Relaxed surfaces of AlMn2Na5F12 (P-1)

Miller indices refer to the conventional cell with roughly a = 5.4 Å, b = 5.8 Å, c = 8.0 Å, alpha = 92.2°, beta = 89.9°, gamma = 90.4°. A slab's termination, or an adsorbate's site, needn't be the most stable one. Unless it was free, the lattice is the bulk crystal's, which may come from another functional.

A (1-10) slab (3 Al, 36 F, 6 Mn and 15 Na atoms), relaxed in r2SCAN+U with the first 24 atoms held:
60
Lattice="7.8429 0 0 -0.0365 7.9356 0 0 0 26.8085" pbc="T T F"
F 7.217 0.496 11.343
F 4 4.544 11.251
Na 1.157 2.258 11.447
Na 5.272 2.169 11.532
F 3.148 1.936 12.472
F 1.481 4.482 12.624
F 6.718 6.322 12.806
F 1.222 7.468 12.908
Mn 3.411 0.047 13.135
Al 7.332 0.047 13.135
Mn 3.392 4.015 13.135
Na 7.314 4.015 13.135
F 5.563 0.562 13.362
F 0.067 1.708 13.464
F 5.304 3.548 13.646
F 3.637 6.093 13.798
Na 1.513 5.861 14.738
Na 5.628 5.772 14.823
F 7.411 7.534 14.927
F 2.784 3.485 15.02
F 7.666 4.568 15.184
F 3.04 0.519 15.277
Na 4.823 2.282 15.381
Na 1.095 2.192 15.465
F 3.501 0.468 7.637
Na 5.308 1.729 7.678
F 5.668 3.873 8.205
F 7.429 1.745 8.381
Mn 7.465 3.816 9.063
Na 3.641 3.98 9.121
F 3.281 6.235 9.08
F 5.48 7.671 9.115
Al 3.634 0.026 9.322
Mn 7.649 0.001 9.332
F 1.531 3.688 9.602
F 7.647 5.933 9.616
F 4.081 1.749 9.682
F 1.846 0.289 9.782
Na 1.885 5.692 10.803
Na 5.593 5.97 10.845
F 6.958 3.429 10.999
F 3.889 7.545 11.118
F 6.817 1.971 16.489
F 5.162 4.535 16.574
F 2.626 6.321 16.682
F 4.966 7.566 16.746
Mn 7.141 0.048 16.952
Al 3.188 0.068 17.045
Na 3.11 4.077 17.062
F 1.381 0.511 17.194
Mn 7.032 4.026 17.217
F 3.693 1.773 17.364
F 1.095 3.795 17.629
F 7.242 6.318 18.043
Na 5.007 5.791 18.637
Na 1.588 5.766 18.735
F 3.328 7.563 18.752
F 6.148 3.764 19.044
F 3.329 4.563 19.241
Na 4.312 2.657 19.324

A (112) slab (4 Al, 48 F, 8 Mn and 20 Na atoms), relaxed in r2SCAN+U with the first 32 atoms held:
80
Lattice="7.8833 0 0 -0.558 11.1691 0 0 0 26.3459" pbc="T T F"
F 2.458 2.942 11.058
F 2.318 8.081 11.623
Na 6.108 0.434 11.749
Na 2.237 0.637 11.671
Na 0.433 2.985 11.783
Mn 4.375 2.985 11.783
Na 2.643 5.536 11.817
Mn 0.154 8.569 11.783
Al 4.096 8.569 11.783
Na 6.513 5.332 11.895
F 5.874 9.058 11.942
F 6.292 3.028 12.508
F 4.441 6.973 12.665
F 3.992 1.285 12.83
F 0.788 10.129 12.899
F 0.71 5.058 12.971
F 3.717 4.256 13.447
F 3.795 9.327 13.375
F 1.071 1.93 13.516
F 0.064 7.412 13.681
F 6.654 0.188 13.838
F 6.514 5.327 14.404
Na 1.862 8.849 14.529
Na 5.875 9.053 14.451
Mn 0.688 0.231 14.563
Na 4.629 0.231 14.563
Na 6.838 2.782 14.597
Al 0.409 5.816 14.563
Mn 4.35 5.816 14.563
Na 2.825 2.578 14.675
F 2.186 6.304 14.723
F 2.604 0.274 15.288
Na 1.476 9.11 7.621
F -0.065 10.602 7.62
F -0.007 7.602 7.843
F 3.524 9.736 7.847
F 6.115 5.281 8.169
F 0.006 1.841 8.446
F 2.071 5.362 8.757
Mn 0.067 5.909 8.876
Na 6.253 8.699 8.898
Na 1.727 3.142 9.045
Na 6.205 3.24 9.013
Na 4.192 5.993 8.978
Al 0.353 0.244 9.154
F 2.203 0.63 9.221
Mn 3.753 11.149 9.151
F 5.901 10.904 9.277
F 4.842 1.771 9.977
F 0.212 9.794 9.993
F -0.073 4.252 10.114
F 4.472 7.861 10.185
F 7.446 7 10.629
F 4.658 4.731 10.712
F 0.19 0.969 10.796
F 3.717 10.2 11.007
F 0.788 4.184 15.339
F 4.872 2.247 15.55
F -0.154 9.653 15.634
F 4.942 7.385 15.717
F 0.033 6.524 16.16
F 4.578 10.133 16.232
F 0.22 1.445 16.369
F 4.293 4.59 16.353
F 2.859 2.586 17.124
F 6.487 3.481 17.068
Al 4.71 2.972 17.192
Mn 0.752 3.236 17.195
Na 3.335 0.074 17.301
Na 6.183 11.145 17.333
Na 6.135 5.686 17.448
Na 0.313 8.392 17.368
Mn 4.438 8.476 17.47
F 2.434 9.022 17.589
F 5.057 1.375 17.9
F 6.273 9.104 18.177
F 0.981 4.648 18.499
F 4.512 6.783 18.503
F 4.57 3.782 18.725
Na 3.029 5.274 18.724

A (1-10) slab (3 Al, 36 F, 6 Mn and 15 Na atoms), relaxed in r2SCAN+U with the first 20 atoms held:
60
Lattice="7.8429 0 0 -0.0365 7.9356 0 0 0 25.68" pbc="T T F"
Na 2.023 5.814 11.343
Na 6.139 5.725 11.428
F 0.078 7.487 11.532
F 3.295 3.438 11.625
F 0.334 4.521 11.789
F 3.551 0.472 11.882
Na 5.334 2.235 11.986
Na 1.606 2.145 12.07
F 7.324 1.913 13.01
F 5.658 4.459 13.163
F 3.052 6.298 13.344
F 5.398 7.444 13.446
Al 3.666 0.024 13.673
Mn 7.588 0.024 13.673
Na 3.648 3.991 13.673
Mn 7.569 3.991 13.673
F 1.897 0.538 13.901
F 4.244 1.684 14.003
F 1.638 3.524 14.184
F 7.814 6.07 14.337
F 7.378 3.626 7.599
F 4.272 4.288 7.674
Na 6.032 5.568 7.693
Na 2.67 5.928 7.805
F 4.406 7.271 7.863
F 7.681 0.529 8.057
Na 5.843 2.117 8.119
Na 1.387 2.335 8.065
F 3.562 1.848 8.966
F 1.926 4.377 9.133
F 7.21 6.294 9.441
F 1.716 7.406 9.518
Mn 3.831 3.868 9.676
Na 7.775 3.994 9.734
Al 7.827 0.038 9.765
Mn 3.945 7.931 9.753
F 6.064 0.56 10.101
F 0.579 1.7 10.132
F 5.763 3.496 10.173
F 4.1 5.953 10.356
Na 5.709 5.749 15.317
F 3.758 7.479 15.441
Na 1.894 5.702 15.483
F 7.162 0.74 15.608
F 6.981 3.679 15.673
F 3.96 4.513 15.804
Na 1.22 2.397 16.061
Na 5.221 2.391 16.087
F 1.221 7.699 16.98
F 3.165 2.008 17.159
Al 7.331 0.153 17.251
F 1.527 4.309 17.301
F 6.948 6.399 17.325
Mn 3.439 0.055 17.452
F 5.575 0.487 17.536
Mn 3.459 4.195 17.792
Na 7.28 4.154 17.887
F 7.798 1.596 18.053
F 5.249 3.57 18.221
F 3.48 6.219 18.284

A (110) slab (3 Al, 36 F, 6 Mn and 15 Na atoms), relaxed in r2SCAN+U with the first 20 atoms held:
60
Lattice="7.8833 0 0 -0.0498 7.9356 0 0 0 25.6" pbc="T T F"
Na 2.287 2.182 11.323
Na 6.158 2.091 11.522
F 0.803 7.382 11.506
F 4.042 3.456 11.697
F 1.12 4.397 11.733
F 4.359 0.471 11.923
Na 6.888 5.762 11.908
Na 2.875 5.672 12.107
F 4.955 6.23 13.066
F 6.704 3.38 13.185
F 6.482 0.411 13.443
F 1.396 1.845 13.375
Mn 0.737 3.918 13.672
Na 4.679 3.918 13.672
Mn 0.712 7.886 13.672
Al 4.654 7.886 13.672
F 2.876 7.426 13.9
F 0.079 5.992 13.968
F 2.654 4.457 14.159
F 4.403 1.607 14.277
F 0.086 3.713 7.548
F 4.842 4.205 7.711
Na 1.619 2.115 7.83
Na 6.303 2.351 7.753
F 4.585 7.21 7.862
F 0.018 0.626 8.137
Na 2.86 5.683 8.053
Na 6.479 5.736 8.079
F 2.521 3.535 9.149
F 0.763 6.333 9.071
F 2.251 0.502 9.531
F 5.053 1.87 9.509
Mn 4.448 3.931 9.742
Na 0.527 4.129 9.684
Al 0.471 0.013 9.785
Mn 4.419 7.853 9.783
F 3.746 5.941 10.128
F 6.573 7.456 10.123
F 6.365 4.496 10.152
F 0.213 1.695 10.41
Na 6.46 2.216 15.29
F 4.999 7.317 15.37
Na 2.578 2.275 15.498
F 0.571 0.665 15.683
F 0.411 3.486 15.707
F 5.256 4.242 15.737
Na 3.106 5.648 15.95
Na 7.085 5.457 16.154
F 2.714 0.299 16.991
F 1.199 6.229 17.086
F 5.311 1.859 17.319
F 2.944 3.605 17.321
Al 0.873 7.921 17.26
F 7.003 7.489 17.449
Mn 4.858 7.864 17.381
Mn 4.886 3.913 17.736
F 4.365 6.014 17.875
Na 0.838 3.456 17.968
F 6.753 4.319 18.197
F 0.85 1.217 18.426

A (1-11) slab (3 Al, 36 F, 6 Mn and 15 Na atoms), relaxed in r2SCAN+U with the first 22 atoms held:
60
Lattice="7.8429 0 0 -3.7026 8.8358 0 0 0 25.3055" pbc="T T F"
F 0.078 5.907 10.83
F 5.658 2.469 10.943
Mn -0.274 1.823 11.192
Na 3.648 1.823 11.192
F 1.638 1.177 11.441
F 3.515 6.576 11.554
F 3.052 4.035 11.924
Na -2.546 8.107 12.431
F 5.398 5.016 12.526
Na 1.57 7.99 12.467
F 6.961 0.51 12.644
F -0.029 3.389 12.711
Mn -0.292 5.376 12.958
Al 3.63 5.376 12.958
F -0.555 7.363 13.205
F 4 1.406 13.273
Na 5.69 2.763 13.449
F 1.861 5.736 13.391
Na 1.962 2.645 13.485
F 4.207 6.717 13.992
F 3.745 4.177 14.363
F 1.481 0.739 14.475
F 2.032 3.905 6.942
F 5.651 2.966 7.515
Na -0.091 3.828 7.517
Mn 3.808 3.633 7.614
F -0.231 8.332 8.178
F -0.604 5.735 8.462
Na 5.246 1.025 8.881
F 4.097 5.148 9.014
Na 1.756 0.794 9.129
F 3.317 2.324 9.063
F 1.738 6.742 9.102
F 7.363 0.231 9.378
Al -0.07 7.114 9.449
F 0.308 3.018 9.555
Mn 3.786 7.075 9.581
F -1.909 7.373 9.936
Na 1.84 4.513 10.107
Na -1.793 4.536 10.191
F 0.489 8.458 10.516
Na 3.622 8.804 14.81
Mn 3.369 0.09 14.863
F -0.768 4.776 14.872
F 1.556 8.283 15.096
F 6.815 2.249 15.268
F 1.289 3.397 15.801
Al -0.52 3.665 16.326
F 3.595 1.71 16.444
Mn 3.394 3.73 16.379
F -0.941 7.871 16.496
Na 1.218 6.586 16.562
F 5.506 3.872 16.717
Na -2.705 6.525 16.76
Na 1.344 1.034 16.931
F 3.848 8.431 16.935
Na 5.868 1.097 17.025
F 3.127 5.538 17.027
F -0.12 5.058 17.29
F -0.286 2.475 17.625

A (101) slab (9 Al, 108 F, 18 Mn and 45 Na atoms), relaxed in r2SCAN+U with the first 66 atoms held:
180
Lattice="9.5802 0 0 0.0566 17.2121 0 0 0 28.1814" pbc="T T F"
F 9.11 0.304 11.864
F 9.129 6.041 11.864
F 9.148 11.779 11.864
Na 8.249 2.481 12.144
Na 8.268 8.218 12.144
Na 8.287 13.956 12.144
F 6.677 4.02 12.198
F 6.696 9.758 12.198
F 6.715 15.495 12.198
Na 3.75 0.512 12.391
F 1.713 4.704 12.439
Na 3.769 6.249 12.391
F 1.732 10.441 12.439
Na 3.788 11.986 12.391
F 1.751 16.178 12.439
F 1.559 1.555 12.748
F 1.578 7.293 12.748
F 1.597 13.03 12.748
F 6.319 1.246 12.839
F 6.338 6.983 12.839
F 6.357 12.721 12.839
Al 0.543 0.113 13.326
Mn 5.343 2.981 13.326
Al 0.562 5.85 13.326
Mn 5.362 8.719 13.326
Al 0.581 11.588 13.326
Mn 5.381 14.456 13.326
F 4.367 4.717 13.812
F 4.386 10.454 13.812
F 4.405 16.192 13.812
F 9.127 4.408 13.904
F 9.146 10.145 13.904
F 9.165 15.883 13.904
F 8.973 1.259 14.212
F 8.992 6.997 14.212
F 9.011 12.734 14.212
Na 6.936 5.451 14.261
Na 6.955 11.189 14.261
Na 6.974 16.926 14.261
F 4.009 1.943 14.454
Na 2.437 3.482 14.507
F 4.027 7.68 14.454
Na 2.456 9.219 14.507
F 4.046 13.417 14.454
Na 2.474 14.957 14.507
F 1.576 5.659 14.788
F 1.594 11.396 14.788
F 1.613 17.134 14.788
F 6.693 3.262 15.034
F 6.711 8.999 15.034
F 6.73 14.737 15.034
Na 3.827 0.132 15.553
Mn 8.627 3 15.553
Na 3.846 5.869 15.553
Mn 8.646 8.738 15.553
Na 3.865 11.606 15.553
Mn 8.665 14.475 15.553
F 0.981 2.739 16.071
F 1 8.476 16.071
F 1.019 14.213 16.071
F 6.098 0.342 16.318
F 6.117 6.079 16.318
F 6.136 11.816 16.318
Na 5.237 2.518 16.598
Na 5.256 8.256 16.598
Na 5.275 13.993 16.598
F 8.24 7.105 7.397
F 8.442 12.817 7.507
F 0.567 3.651 7.63
Na 0.32 5.787 7.639
Na 2.751 3.252 7.727
F 2.438 6.193 7.672
F 0.633 9.186 7.726
F 2.393 12.021 7.712
F 4.009 16.374 7.733
Na 2.785 8.735 7.757
Na 2.635 14.388 7.768
F 8.759 1.066 7.995
F 4.572 10.601 8.011
F 0.614 15.26 7.954
Na 6.609 0.584 8.079
F 4.549 4.797 8.055
Na 6.385 6.252 8.104
Na 6.454 11.983 8.058
Na 0.333 11.31 8.171
F 4.435 1.553 8.366
F 4.488 7.407 8.529
F 4.501 13.185 8.55
Mn 8.646 2.909 8.794
Mn 8.579 8.577 8.773
Mn 8.569 14.396 8.751
F 7.454 4.557 9.044
F 7.568 10.347 9.012
Al 3.562 11.68 9.029
Al 3.579 0.159 9.082
Al 3.549 5.943 9.053
F 7.248 15.97 9.114
Na 0.379 16.992 9.449
F 2.253 1.246 9.475
F 2.627 4.417 9.611
F 2.634 10.169 9.561
F 2.612 16.009 9.722
F 7.074 1.935 9.89
Na 5.467 3.468 9.928
F 7.11 7.655 9.897
Na 5.407 9.126 9.934
F 7.243 13.337 9.935
F 2.478 6.964 10.065
F 2.477 12.714 10.08
Na 5.515 14.681 10.064
F 4.719 5.644 10.407
F 4.731 11.406 10.39
F 4.782 17.118 10.351
F 0.089 8.792 10.541
F 0.126 2.914 10.566
F 0.082 14.766 10.579
Na 6.962 0.055 11.027
Na 7.066 5.785 11.013
Na 7.102 11.462 10.995
Mn 2.027 3.089 11.118
Mn 2.025 8.767 11.105
Mn 2.014 14.446 11.153
F 3.968 2.635 11.576
F 4.002 8.523 11.683
F 4.004 14.271 11.701
F 3.574 3.989 16.642
F 8.411 4.869 16.682
F 3.658 15.537 16.735
Na 0.805 0.502 16.843
Na 0.751 6.23 16.779
F 3.585 9.83 16.778
F 8.415 10.547 16.823
F 8.433 16.281 16.831
Na 0.896 11.951 16.871
F 8.08 1.638 17.203
F 8.101 7.369 17.305
F 3.268 12.749 17.335
F 8.096 13.104 17.282
F 3.449 7.101 17.391
F 3.028 1.24 17.458
Al 7.172 0.137 17.72
Al 7.191 5.758 17.7
Al 7.192 11.575 17.715
Mn 2.158 3.119 17.887
Mn 2.349 14.492 17.894
Mn 2.337 8.717 17.952
F 6.268 4.251 18.067
F 6.238 10.006 18.138
F 6.298 15.785 18.197
F 1.704 5.048 18.415
Na 4.143 5.282 18.441
Na 4.022 11.138 18.549
F 5.906 1.147 18.609
F 1.424 10.51 18.649
F 1.489 16.264 18.594
Na 4.105 16.835 18.557
F 5.988 6.796 18.716
F 5.927 12.558 18.677
Na 8.889 9.145 18.8
F 0.941 7.751 19.03
F 0.937 13.5 18.95
Na 9.066 15.166 18.993
F 0.651 2.37 19.086
F 8.191 5.458 19.133
F 8.144 0.006 19.175
Na 8.059 3.02 19.154
F 8.112 11.306 19.195
F 3.662 3.375 19.516
F 4.053 14.687 19.48
F 4.001 9.125 19.604
Mn 5.888 8.601 19.71
Mn 5.967 14.371 19.726
Na 1.567 0.693 20.037
Na 0.513 5.898 19.955
Na 0.374 11.845 20.087
Mn 5.034 2.137 20.278
F 3.719 0.662 20.528
F 7.594 8.65 20.536
F 7.69 14.281 20.508
F 6.71 2.797 20.908
